Relaxed structures from a DFT study of the hcp Ru(0001) / FeB-type TiSi(010) junction

They can include metastable forms and reference structures, such as a clean host or a free molecule. Learned potentials proposed many of the starting structures, and made any amorphous part.

The stack (Ru75Si43Ti43), relaxed in r2SCAN under constraints:
161
Lattice="8.1559 0 0 1.1309 11.7938 0 0 0 35" pbc="T T F"
Ru 2.685 1.572 6.5
Ru 5.403 1.572 6.5
Ru 8.122 1.572 6.5
Ru 1.28 3.931 6.5
Ru 3.998 3.931 6.5
Ru 6.717 3.931 6.5
Ru 2.593 6.29 6.5
Ru 5.312 6.29 6.5
Ru 8.031 6.29 6.5
Ru 1.188 8.648 6.5
Ru 3.907 8.648 6.5
Ru 6.626 8.648 6.5
Ru 2.502 11.007 6.5
Ru 5.221 11.007 6.5
Ru 7.939 11.007 6.5
Ru 0.003 0 8.624
Ru 2.722 0 8.624
Ru 5.441 0 8.624
Ru 1.317 2.359 8.624
Ru 4.036 2.359 8.624
Ru 6.754 2.359 8.624
Ru 2.631 4.718 8.624
Ru 5.349 4.718 8.624
Ru 8.068 4.718 8.624
Ru 1.226 7.077 8.624
Ru 3.944 7.077 8.624
Ru 6.663 7.077 8.624
Ru 2.539 9.435 8.624
Ru 5.258 9.435 8.624
Ru 7.977 9.435 8.624
Ru 2.674 1.579 10.742
Ru 5.407 1.576 10.738
Ru 1.274 3.921 10.746
Ru 3.998 3.929 10.742
Ru 6.722 3.925 10.747
Ru 2.585 6.293 10.739
Ru 5.314 6.291 10.729
Ru 8.033 6.282 10.732
Ru 6.64 8.649 10.736
Ru 3.899 8.66 10.735
Ru 2.494 11.008 10.743
Ru 5.229 11.014 10.745
Ru 8.11 1.568 10.758
Ru 1.188 8.651 10.755
Ru 7.949 11.004 10.753
Ru 2.713 0.007 12.822
Ru 4.034 2.338 12.842
Ru 2.62 4.721 12.834
Ru 5.353 4.728 12.848
Ru 3.943 7.084 12.821
Ru 6.68 7.054 12.839
Ru 5.271 9.424 12.809
Ru 5.472 0.018 12.87
Ru 8.149 0.015 12.917
Ru 1.271 2.343 12.882
Ru 6.742 2.347 12.9
Ru 8.062 4.714 12.876
Ru 1.196 7.098 12.883
Ru 2.514 9.432 12.881
Ru 8.001 9.441 12.88
Ru 3.982 3.902 14.909
Ru 2.594 6.377 14.917
Ru 6.67 8.601 14.937
Ru 3.909 8.666 14.919
Ru 2.516 10.994 14.948
Ru 5.278 10.995 14.901
Ru 2.656 1.605 14.958
Ru 1.271 3.902 14.954
Ru 6.721 3.927 14.975
Ru 7.996 6.243 15.043
Ru 5.315 6.368 14.961
Ru 7.959 10.982 15.05
Ru 5.33 1.581 15.055
Ru 1.242 8.674 15.164
Ru 8.029 1.573 15.257
Si 2.648 4.867 16.702
Si 4.077 11.748 16.737
Si 5.314 9.427 16.752
Ti 5.192 5.036 16.881
Si 1.157 6.713 17.017
Si 7.768 9.41 17.029
Si 1.288 1.618 17.122
Si 6.291 2.573 17.074
Ti 3.516 7.633 17.245
Ti 5.477 0.009 17.29
Ti 3.665 2.58 17.289
Ti 8.343 4.082 17.287
Ti 6.804 7.103 17.332
Ti 1.639 10.917 17.311
Ti 0.96 8.297 19.024
Si 3.201 9.638 18.957
Ti 7.742 1.416 19.076
Si 1.815 2.91 19.071
Ti 2.677 5.343 19.133
Si 8.137 5.799 19.115
Si 4.997 6.66 19.061
Si 8.046 10.763 19.123
Ti 2.856 0.416 19.166
Si 5.128 1.737 19.156
Ti 5.848 9.212 19.168
Ti 6.072 4.234 19.253
Si 1.379 1.44 20.927
Ti 3.67 2.906 20.927
Ti 0.383 3.963 20.925
Si 4.515 5.333 20.948
Si 1.316 6.523 20.924
Ti 3.511 7.863 20.882
Si 7.657 9.272 20.936
Si 4.407 10.389 20.895
Ti 1.732 10.775 20.908
Si 6.412 2.498 20.985
Ti 6.765 6.87 20.966
Ti 6.579 11.768 20.972
Ti 2.883 0.366 22.731
Ti 2.696 5.318 22.744
Ti 5.806 9.245 22.736
Si 3.101 9.617 22.743
Ti 7.766 1.366 22.778
Si 5.045 1.758 22.771
Si 1.857 2.892 22.753
Ti 5.997 4.301 22.759
Si 8.156 5.703 22.762
Si 4.946 6.824 22.758
Ti 0.942 8.24 22.762
Si 8.07 10.744 22.761
Ti 5.449 0.004 24.585
Si 1.421 1.412 24.585
Si 6.388 2.542 24.585
Ti 3.673 2.925 24.585
Ti 0.389 3.935 24.585
Si 4.517 5.343 24.585
Si 1.328 6.473 24.585
Ti 6.769 6.856 24.585
Ti 3.484 7.866 24.585
Si 7.612 9.274 24.585
Si 4.423 10.404 24.585
Ti 1.708 10.788 24.585
Ti 2.895 0.369 26.41
Ti 7.767 1.38 26.41
Si 5.052 1.763 26.41
Si 1.863 2.893 26.41
Ti 5.991 4.301 26.41
Ti 2.707 5.311 26.41
Si 8.148 5.694 26.41
Si 4.958 6.824 26.41
Ti 0.931 8.232 26.41
Ti 5.802 9.242 26.41
Si 3.087 9.625 26.41
Si 8.054 10.755 26.41
Ti 5.449 0.004 28.236
Si 1.421 1.412 28.236
Si 6.388 2.542 28.236
Ti 3.673 2.925 28.236
Ti 0.389 3.935 28.236
Si 4.517 5.343 28.236
Si 1.328 6.473 28.236
Ti 6.769 6.856 28.236
Ti 3.484 7.866 28.236
Si 7.612 9.274 28.236
Si 4.423 10.404 28.236
Ti 1.708 10.788 28.236

The stack (Ru75Si43Ti43), relaxed in r2SCAN under constraints:
161
Lattice="8.1559 0 0 1.1309 11.7938 0 0 0 35" pbc="T T F"
Ru 2.685 1.572 6.5
Ru 5.403 1.572 6.5
Ru 8.122 1.572 6.5
Ru 1.28 3.931 6.5
Ru 3.998 3.931 6.5
Ru 6.717 3.931 6.5
Ru 2.593 6.29 6.5
Ru 5.312 6.29 6.5
Ru 8.031 6.29 6.5
Ru 1.188 8.648 6.5
Ru 3.907 8.648 6.5
Ru 6.626 8.648 6.5
Ru 2.502 11.007 6.5
Ru 5.221 11.007 6.5
Ru 7.939 11.007 6.5
Ru 0.003 0 8.624
Ru 2.722 0 8.624
Ru 5.441 0 8.624
Ru 1.317 2.359 8.624
Ru 4.036 2.359 8.624
Ru 6.754 2.359 8.624
Ru 2.631 4.718 8.624
Ru 5.349 4.718 8.624
Ru 8.068 4.718 8.624
Ru 1.226 7.077 8.624
Ru 3.944 7.077 8.624
Ru 6.663 7.077 8.624
Ru 2.539 9.435 8.624
Ru 5.258 9.435 8.624
Ru 7.977 9.435 8.624
Ru 2.683 1.575 10.738
Ru 5.4 1.565 10.737
Ru 8.119 1.569 10.741
Ru 1.278 3.93 10.747
Ru 3.998 3.936 10.738
Ru 6.722 3.936 10.74
Ru 5.312 6.295 10.735
Ru 8.03 6.289 10.742
Ru 6.636 8.644 10.749
Ru 3.899 8.653 10.745
Ru 2.502 11.005 10.744
Ru 5.229 11.011 10.748
Ru 7.939 10.998 10.748
Ru 2.584 6.3 10.753
Ru 1.186 8.65 10.762
Ru 2.723 0 12.83
Ru 4.038 2.372 12.832
Ru 6.724 2.363 12.825
Ru 2.627 4.722 12.845
Ru 5.355 4.736 12.85
Ru 3.947 7.085 12.849
Ru 5.268 9.432 12.828
Ru 5.466 0.017 12.874
Ru 1.302 2.364 12.856
Ru 8.082 4.716 12.882
Ru 1.187 7.098 12.89
Ru 6.656 7.058 12.875
Ru 2.514 9.438 12.886
Ru 7.991 9.442 12.895
Ru 1.131 11.775 12.872
Ru 2.701 1.59 14.911
Ru 8.034 1.564 14.92
Ru 6.758 3.893 14.949
Ru 2.58 6.392 14.932
Ru 3.895 8.662 14.927
Ru 5.267 11.012 14.933
Ru 1.286 3.893 15.018
Ru 4.007 3.921 14.968
Ru 5.29 6.334 15.04
Ru 8.004 6.251 15.034
Ru 6.658 8.591 14.959
Ru 2.501 11.008 14.997
Ru 5.359 1.579 15.066
Ru 1.229 8.678 15.142
Ru 7.964 10.967 15.087
Si 2.914 0.012 16.77
Si 5.436 4.693 16.804
Si 2.715 4.969 16.761
Si 5.254 9.426 16.767
Ti 1.04 1.626 16.941
Si 6.506 2.351 17.047
Si 1.044 6.743 17.062
Si 7.702 9.291 17.063
Ti 3.662 2.684 17.289
Ti 8.281 4.182 17.297
Ti 3.405 7.674 17.289
Ti 6.589 11.755 17.333
Ti 6.605 6.955 17.351
Ti 1.574 10.814 17.37
Si 1.71 2.878 19.074
Si 4.827 6.729 19.145
Ti 0.856 8.283 19.104
Si 3.104 9.631 19.05
Ti 2.771 0.427 19.217
Ti 7.652 1.389 19.234
Si 5.041 1.758 19.17
Ti 5.916 4.281 19.208
Ti 2.517 5.383 19.201
Si 8.036 5.806 19.177
Ti 5.749 9.212 19.203
Si 7.964 10.723 19.18
Ti 5.359 0.004 21.003
Si 1.308 1.455 20.994
Si 6.295 2.554 21.013
Ti 3.565 2.923 20.962
Ti 8.446 3.979 20.984
Si 4.392 5.346 20.98
Si 1.191 6.538 20.997
Ti 6.639 6.876 21.007
Ti 3.386 7.882 20.975
Si 7.54 9.275 20.997
Si 4.32 10.407 20.958
Ti 1.634 10.787 20.976
Ti 2.788 0.386 22.798
Ti 7.66 1.395 22.824
Si 4.944 1.782 22.815
Si 1.759 2.911 22.81
Ti 5.88 4.322 22.808
Ti 2.586 5.337 22.799
Si 8.039 5.717 22.82
Si 4.838 6.837 22.816
Ti 0.834 8.259 22.824
Ti 5.698 9.258 22.799
Si 2.997 9.642 22.808
Si 7.961 10.765 22.816
Ti 5.341 0.023 24.641
Si 1.314 1.431 24.641
Si 6.28 2.561 24.641
Ti 3.566 2.944 24.641
Ti 8.437 3.954 24.641
Si 4.409 5.362 24.641
Si 1.22 6.492 24.641
Ti 6.661 6.875 24.641
Ti 3.377 7.885 24.641
Si 7.505 9.293 24.641
Si 4.316 10.423 24.641
Ti 1.601 10.806 24.641
Ti 2.788 0.388 26.466
Ti 7.659 1.398 26.466
Si 4.945 1.781 26.466
Si 1.755 2.912 26.466
Ti 5.884 4.32 26.466
Ti 2.599 5.33 26.466
Si 8.04 5.713 26.466
Si 4.851 6.843 26.466
Ti 0.823 8.251 26.466
Ti 5.695 9.261 26.466
Si 2.98 9.644 26.466
Si 7.946 10.774 26.466
Ti 5.341 0.023 28.292
Si 1.314 1.431 28.292
Si 6.28 2.561 28.292
Ti 3.566 2.944 28.292
Ti 8.437 3.954 28.292
Si 4.409 5.362 28.292
Si 1.22 6.492 28.292
Ti 6.661 6.875 28.292
Ti 3.377 7.885 28.292
Si 7.505 9.293 28.292
Si 4.316 10.423 28.292
Ti 1.601 10.806 28.292

The stack (Ru75Si43Ti43), relaxed in r2SCAN under constraints:
161
Lattice="8.1559 0 0 1.1309 11.7938 0 0 0 35" pbc="T T F"
Ru 2.685 1.572 6.5
Ru 5.403 1.572 6.5
Ru 8.122 1.572 6.5
Ru 1.28 3.931 6.5
Ru 3.998 3.931 6.5
Ru 6.717 3.931 6.5
Ru 2.593 6.29 6.5
Ru 5.312 6.29 6.5
Ru 8.031 6.29 6.5
Ru 1.188 8.648 6.5
Ru 3.907 8.648 6.5
Ru 6.626 8.648 6.5
Ru 2.502 11.007 6.5
Ru 5.221 11.007 6.5
Ru 7.939 11.007 6.5
Ru 0.003 0 8.624
Ru 2.722 0 8.624
Ru 5.441 0 8.624
Ru 1.317 2.359 8.624
Ru 4.036 2.359 8.624
Ru 6.754 2.359 8.624
Ru 2.631 4.718 8.624
Ru 5.349 4.718 8.624
Ru 8.068 4.718 8.624
Ru 1.226 7.077 8.624
Ru 3.944 7.077 8.624
Ru 6.663 7.077 8.624
Ru 2.539 9.435 8.624
Ru 5.258 9.435 8.624
Ru 7.977 9.435 8.624
Ru 2.69 1.578 10.74
Ru 5.402 1.571 10.748
Ru 8.121 1.577 10.738
Ru 1.279 3.937 10.735
Ru 3.998 3.93 10.742
Ru 2.603 6.285 10.75
Ru 8.022 6.294 10.745
Ru 3.907 8.639 10.748
Ru 6.625 8.647 10.744
Ru 1.197 8.652 10.748
Ru 2.498 11.001 10.737
Ru 5.217 11.005 10.741
Ru 7.938 11.01 10.738
Ru 6.708 3.942 10.753
Ru 5.309 6.291 10.762
Ru 0.006 0.014 12.832
Ru 2.691 0.004 12.825
Ru 1.322 2.377 12.85
Ru 6.751 2.363 12.845
Ru 8.071 4.727 12.849
Ru 1.236 7.073 12.829
Ru 7.978 9.435 12.83
Ru 5.426 0.005 12.856
Ru 4.05 2.358 12.882
Ru 2.623 4.699 12.876
Ru 5.311 4.739 12.891
Ru 3.959 7.084 12.895
Ru 6.637 7.08 12.886
Ru 5.255 9.416 12.873
Ru 2.564 9.452 12.875
Ru 2.726 1.534 14.949
Ru 6.704 4.033 14.932
Ru 8.019 6.303 14.928
Ru 1.235 8.653 14.934
Ru 5.133 11 14.919
Ru 7.955 11.025 14.912
Ru 5.41 1.534 15.019
Ru 8.131 1.562 14.968
Ru 3.972 3.893 15.034
Ru 1.258 3.975 15.041
Ru 2.626 6.232 14.96
Ru 6.625 8.649 14.998
Ru 5.353 6.319 15.141
Ru 3.933 8.608 15.088
Ru 2.458 11.014 15.066
Si 1.404 2.333 16.804
Si 6.838 2.611 16.761
Si 1.222 7.066 16.767
Si 8.168 9.447 16.771
Ti 6.294 11.059 16.942
Si 3.604 11.785 17.048
Si 5.167 4.384 17.063
Si 3.67 6.93 17.064
Ti 7.785 0.325 17.289
Ti 4.248 1.822 17.297
Ti 7.528 5.315 17.289
Ti 2.557 9.395 17.333
Ti 2.573 4.595 17.352
Ti 5.698 8.453 17.371
Si 5.833 0.518 19.074
Si 0.794 4.369 19.145
Ti 4.979 5.923 19.105
Si 7.226 7.27 19.052
Ti 1.883 1.92 19.208
Ti 6.64 3.023 19.202
Si 4.004 3.446 19.177
Ti 1.716 6.852 19.203
Si 3.931 8.362 19.18
Ti 8.025 9.86 19.217
Ti 4.75 10.823 19.235
Si 2.139 11.192 19.171
Si 2.262 0.194 21.013
Ti 7.688 0.563 20.962
Ti 4.414 1.619 20.985
Si 0.359 2.986 20.981
Si 5.315 4.178 20.997
Ti 2.606 4.516 21.008
Ti 7.509 5.522 20.976
Si 3.507 6.915 20.998
Si 8.443 8.047 20.958
Ti 5.757 8.427 20.977
Ti 2.457 9.437 21.004
Si 6.562 10.888 20.994
Si 5.882 0.551 22.81
Ti 1.847 1.962 22.809
Ti 6.709 2.977 22.799
Si 4.006 3.357 22.82
Si 0.806 4.477 22.816
Ti 4.957 5.899 22.825
Ti 1.666 6.898 22.799
Si 7.12 7.282 22.808
Si 3.929 8.406 22.816
Ti 8.042 9.82 22.799
Ti 4.758 10.828 22.824
Si 2.042 11.215 22.816
Si 2.248 0.201 24.641
Ti 7.689 0.584 24.641
Ti 4.404 1.594 24.641
Si 0.377 3.002 24.641
Si 5.343 4.132 24.641
Ti 2.629 4.515 24.641
Ti 7.5 5.525 24.641
Si 3.472 6.933 24.641
Si 8.439 8.064 24.641
Ti 5.724 8.447 24.641
Ti 2.44 9.457 24.641
Si 6.568 10.865 24.641
Si 5.879 0.552 26.466
Ti 1.851 1.96 26.466
Ti 6.722 2.97 26.466
Si 4.008 3.353 26.466
Si 0.818 4.483 26.466
Ti 4.947 5.891 26.466
Ti 1.662 6.901 26.466
Si 7.103 7.284 26.466
Si 3.914 8.415 26.466
Ti 8.042 9.822 26.466
Ti 4.758 10.832 26.466
Si 2.043 11.215 26.466
Si 2.248 0.201 28.292
Ti 7.689 0.584 28.292
Ti 4.404 1.594 28.292
Si 0.377 3.002 28.292
Si 5.343 4.132 28.292
Ti 2.629 4.515 28.292
Ti 7.5 5.525 28.292
Si 3.472 6.933 28.292
Si 8.439 8.064 28.292
Ti 5.724 8.447 28.292
Ti 2.44 9.457 28.292
Si 6.568 10.865 28.292

The stack (Ru75Si42Ti42), relaxed in r2SCAN under constraints:
159
Lattice="8.1559 0 0 1.1309 11.7938 0 0 0 35" pbc="T T F"
Ru 2.685 1.572 6.5
Ru 5.403 1.572 6.5
Ru 8.122 1.572 6.5
Ru 1.28 3.931 6.5
Ru 3.998 3.931 6.5
Ru 6.717 3.931 6.5
Ru 2.593 6.29 6.5
Ru 5.312 6.29 6.5
Ru 8.031 6.29 6.5
Ru 1.188 8.648 6.5
Ru 3.907 8.648 6.5
Ru 6.626 8.648 6.5
Ru 2.502 11.007 6.5
Ru 5.221 11.007 6.5
Ru 7.939 11.007 6.5
Ru 0.003 0 8.624
Ru 2.722 0 8.624
Ru 5.441 0 8.624
Ru 1.317 2.359 8.624
Ru 4.036 2.359 8.624
Ru 6.754 2.359 8.624
Ru 2.631 4.718 8.624
Ru 5.349 4.718 8.624
Ru 8.068 4.718 8.624
Ru 1.226 7.077 8.624
Ru 3.944 7.077 8.624
Ru 6.663 7.077 8.624
Ru 2.539 9.435 8.624
Ru 5.258 9.435 8.624
Ru 7.977 9.435 8.624
Ru 2.675 1.578 10.734
Ru 5.417 1.577 10.739
Ru 1.273 3.924 10.74
Ru 3.999 3.937 10.733
Ru 6.724 3.928 10.741
Ru 2.583 6.301 10.74
Ru 5.313 6.303 10.749
Ru 8.039 6.284 10.749
Ru 6.638 8.648 10.733
Ru 3.89 8.653 10.742
Ru 2.487 11.003 10.747
Ru 5.229 11.017 10.735
Ru 8.109 1.567 10.753
Ru 1.182 8.643 10.756
Ru 7.955 10.999 10.751
Ru 2.721 0.011 12.8
Ru 5.473 0.014 12.844
Ru 4.036 2.366 12.826
Ru 2.623 4.724 12.814
Ru 5.363 4.725 12.82
Ru 5.263 9.431 12.794
Ru 8.153 0.012 12.916
Ru 1.28 2.343 12.896
Ru 6.759 2.365 12.908
Ru 8.067 4.695 12.882
Ru 1.239 7.087 12.925
Ru 3.921 7.096 12.867
Ru 6.679 7.088 12.859
Ru 2.493 9.428 12.903
Ru 7.986 9.417 12.905
Ru 2.677 1.567 14.918
Ru 3.979 3.965 14.889
Ru 5.286 6.31 14.943
Ru 6.562 8.62 14.933
Ru 3.906 8.733 14.943
Ru 5.221 11.008 14.854
Ru 5.317 1.586 14.97
Ru 1.354 3.878 14.968
Ru 6.687 3.958 15.005
Ru 8.017 6.221 14.968
Ru 2.613 6.253 15.016
Ru 2.562 11.009 14.965
Ru 7.921 10.959 15.023
Ru 8.038 1.543 15.276
Ru 1.176 8.608 15.324
Si 6.318 2.494 16.945
Si 4.455 5.322 16.946
Si 4.214 10.372 16.916
Si 1.482 1.434 16.991
Si 1.164 6.57 16.952
Si 7.588 9.354 16.958
Ti 3.641 2.867 17.116
Ti 8.399 4.005 17.117
Ti 6.681 6.867 17.1
Ti 6.479 11.783 17.085
Ti 3.407 7.823 17.162
Ti 1.544 10.86 17.189
Ti 2.821 0.394 18.946
Ti 7.706 1.408 18.87
Si 5.025 1.768 18.915
Si 1.783 2.925 18.887
Ti 5.928 4.302 18.888
Ti 2.612 5.376 18.868
Si 8.089 5.75 18.919
Si 4.901 6.803 18.914
Ti 0.845 8.285 18.885
Ti 5.714 9.262 18.895
Si 3.029 9.657 18.911
Si 7.931 10.773 18.946
Si 1.333 1.443 20.727
Si 6.322 2.561 20.732
Ti 3.6 2.929 20.734
Ti 8.474 3.966 20.744
Si 4.429 5.35 20.722
Si 1.251 6.51 20.731
Ti 3.416 7.881 20.74
Si 7.523 9.286 20.739
Si 4.345 10.416 20.738
Ti 5.364 0.019 20.771
Ti 6.689 6.868 20.761
Ti 1.628 10.806 20.75
Ti 2.82 0.394 22.552
Ti 7.688 1.395 22.56
Si 4.982 1.792 22.564
Si 1.786 2.908 22.559
Ti 5.92 4.326 22.553
Ti 2.625 5.328 22.554
Si 8.081 5.717 22.564
Si 4.875 6.831 22.562
Ti 0.855 8.257 22.557
Ti 5.719 9.252 22.561
Si 3.014 9.645 22.564
Si 7.975 10.767 22.567
Ti 5.371 0.025 24.388
Si 1.344 1.433 24.388
Si 6.31 2.563 24.388
Ti 3.596 2.946 24.388
Ti 8.467 3.956 24.388
Si 4.439 5.364 24.388
Si 1.25 6.494 24.388
Ti 6.691 6.877 24.388
Ti 3.407 7.887 24.388
Si 7.535 9.295 24.388
Si 4.346 10.425 24.388
Ti 1.631 10.808 24.388
Ti 2.818 0.39 26.214
Ti 7.689 1.4 26.214
Si 4.975 1.783 26.214
Si 1.785 2.914 26.214
Ti 5.914 4.322 26.214
Ti 2.629 5.332 26.214
Si 8.07 5.715 26.214
Si 4.881 6.845 26.214
Ti 0.853 8.253 26.214
Ti 5.725 9.263 26.214
Si 3.01 9.646 26.214
Si 7.976 10.776 26.214
Ti 5.371 0.025 28.039
Si 1.344 1.433 28.039
Si 6.31 2.563 28.039
Ti 3.596 2.946 28.039
Ti 8.467 3.956 28.039
Si 4.439 5.364 28.039
Si 1.25 6.494 28.039
Ti 6.691 6.877 28.039
Ti 3.407 7.887 28.039
Si 7.535 9.295 28.039
Si 4.346 10.425 28.039
Ti 1.631 10.808 28.039

The stack (Ru75Si42Ti42), relaxed in r2SCAN under constraints:
159
Lattice="8.1559 0 0 1.1309 11.7938 0 0 0 35" pbc="T T F"
Ru 2.685 1.572 6.5
Ru 5.403 1.572 6.5
Ru 8.122 1.572 6.5
Ru 1.28 3.931 6.5
Ru 3.998 3.931 6.5
Ru 6.717 3.931 6.5
Ru 2.593 6.29 6.5
Ru 5.312 6.29 6.5
Ru 8.031 6.29 6.5
Ru 1.188 8.648 6.5
Ru 3.907 8.648 6.5
Ru 6.626 8.648 6.5
Ru 2.502 11.007 6.5
Ru 5.221 11.007 6.5
Ru 7.939 11.007 6.5
Ru 0.003 0 8.624
Ru 2.722 0 8.624
Ru 5.441 0 8.624
Ru 1.317 2.359 8.624
Ru 4.036 2.359 8.624
Ru 6.754 2.359 8.624
Ru 2.631 4.718 8.624
Ru 5.349 4.718 8.624
Ru 8.068 4.718 8.624
Ru 1.226 7.077 8.624
Ru 3.944 7.077 8.624
Ru 6.663 7.077 8.624
Ru 2.539 9.435 8.624
Ru 5.258 9.435 8.624
Ru 7.977 9.435 8.624
Ru 2.677 1.583 10.741
Ru 5.42 1.571 10.744
Ru 8.106 1.571 10.74
Ru 1.27 3.933 10.747
Ru 4.004 3.935 10.737
Ru 2.583 6.301 10.741
Ru 5.316 6.294 10.745
Ru 8.04 6.283 10.748
Ru 6.637 8.647 10.736
Ru 3.898 8.654 10.733
Ru 2.489 11.005 10.745
Ru 5.229 11.016 10.741
Ru 7.944 11.004 10.749
Ru 6.72 3.925 10.754
Ru 1.184 8.64 10.762
Ru 2.711 0.007 12.796
Ru 4.057 2.371 12.829
Ru 2.622 4.725 12.821
Ru 5.366 4.722 12.842
Ru 3.933 7.08 12.849
Ru 6.681 7.076 12.848
Ru 5.259 9.432 12.81
Ru 5.463 0.011 12.869
Ru 8.142 0.009 12.897
Ru 1.264 2.368 12.864
Ru 6.757 2.367 12.947
Ru 8.055 4.704 12.903
Ru 1.24 7.085 12.913
Ru 2.497 9.422 12.87
Ru 7.997 9.436 12.876
Ru 2.672 1.635 14.857
Ru 3.974 3.955 14.906
Ru 6.638 8.605 14.922
Ru 3.884 8.66 14.902
Ru 2.493 11.011 14.933
Ru 5.224 11.029 14.909
Ru 5.349 1.56 15.009
Ru 1.354 3.872 14.966
Ru 8.025 6.245 14.976
Ru 2.625 6.273 15.003
Ru 5.292 6.316 14.971
Ru 8.118 1.584 15.093
Ru 6.697 3.96 15.104
Ru 7.956 10.967 15.058
Ru 1.247 8.626 15.405
Si 2.729 0.21 16.696
Si 5.184 9.514 16.721
Si 6.487 2.331 16.96
Si 4.485 5.245 16.966
Si 1.193 6.504 16.976
Si 7.644 9.321 17.016
Ti 3.61 2.727 17.106
Ti 6.691 6.851 17.141
Ti 8.457 3.956 17.155
Ti 3.411 7.751 17.234
Ti 1.585 10.828 17.219
Ti 6.518 11.742 17.238
Si 1.817 2.83 18.93
Ti 5.985 4.269 18.925
Ti 2.652 5.317 18.924
Ti 0.927 8.258 18.923
Si 3.164 9.671 18.924
Ti 7.751 1.383 19.007
Si 5.105 1.786 18.979
Si 8.138 5.716 18.958
Si 4.937 6.733 18.976
Si 8.026 10.735 19.036
Ti 2.93 0.393 19.14
Ti 5.824 9.18 19.08
Si 1.388 1.431 20.822
Si 6.378 2.549 20.81
Ti 3.651 2.904 20.812
Ti 0.384 3.941 20.803
Si 4.488 5.307 20.785
Si 1.303 6.481 20.785
Ti 6.748 6.827 20.824
Ti 3.472 7.852 20.794
Si 7.639 9.243 20.835
Si 4.41 10.368 20.828
Ti 1.714 10.775 20.818
Ti 6.569 11.786 20.837
Ti 2.883 0.365 22.625
Ti 7.75 1.372 22.641
Si 5.044 1.764 22.639
Si 1.847 2.891 22.642
Ti 5.982 4.298 22.632
Ti 2.687 5.308 22.622
Si 8.146 5.689 22.634
Si 4.937 6.8 22.629
Ti 0.932 8.22 22.64
Ti 5.793 9.218 22.634
Si 3.082 9.61 22.643
Si 8.049 10.74 22.644
Si 1.41 1.403 24.465
Si 6.377 2.533 24.465
Ti 3.662 2.916 24.465
Ti 0.377 3.927 24.465
Si 4.505 5.334 24.465
Si 1.316 6.465 24.465
Ti 6.757 6.848 24.465
Ti 3.473 7.858 24.465
Si 7.601 9.266 24.465
Si 4.412 10.396 24.465
Ti 1.697 10.779 24.465
Ti 6.568 11.789 24.465
Ti 2.884 0.361 26.29
Ti 7.755 1.371 26.29
Si 5.041 1.754 26.29
Si 1.851 2.884 26.29
Ti 5.98 4.292 26.29
Ti 2.695 5.302 26.29
Si 8.136 5.685 26.29
Si 4.947 6.816 26.29
Ti 0.919 8.223 26.29
Ti 5.791 9.234 26.29
Si 3.076 9.617 26.29
Si 8.043 10.747 26.29
Si 1.41 1.403 28.116
Si 6.377 2.533 28.116
Ti 3.662 2.916 28.116
Ti 0.377 3.927 28.116
Si 4.505 5.334 28.116
Si 1.316 6.465 28.116
Ti 6.757 6.848 28.116
Ti 3.473 7.858 28.116
Si 7.601 9.266 28.116
Si 4.412 10.396 28.116
Ti 1.697 10.779 28.116
Ti 6.568 11.789 28.116
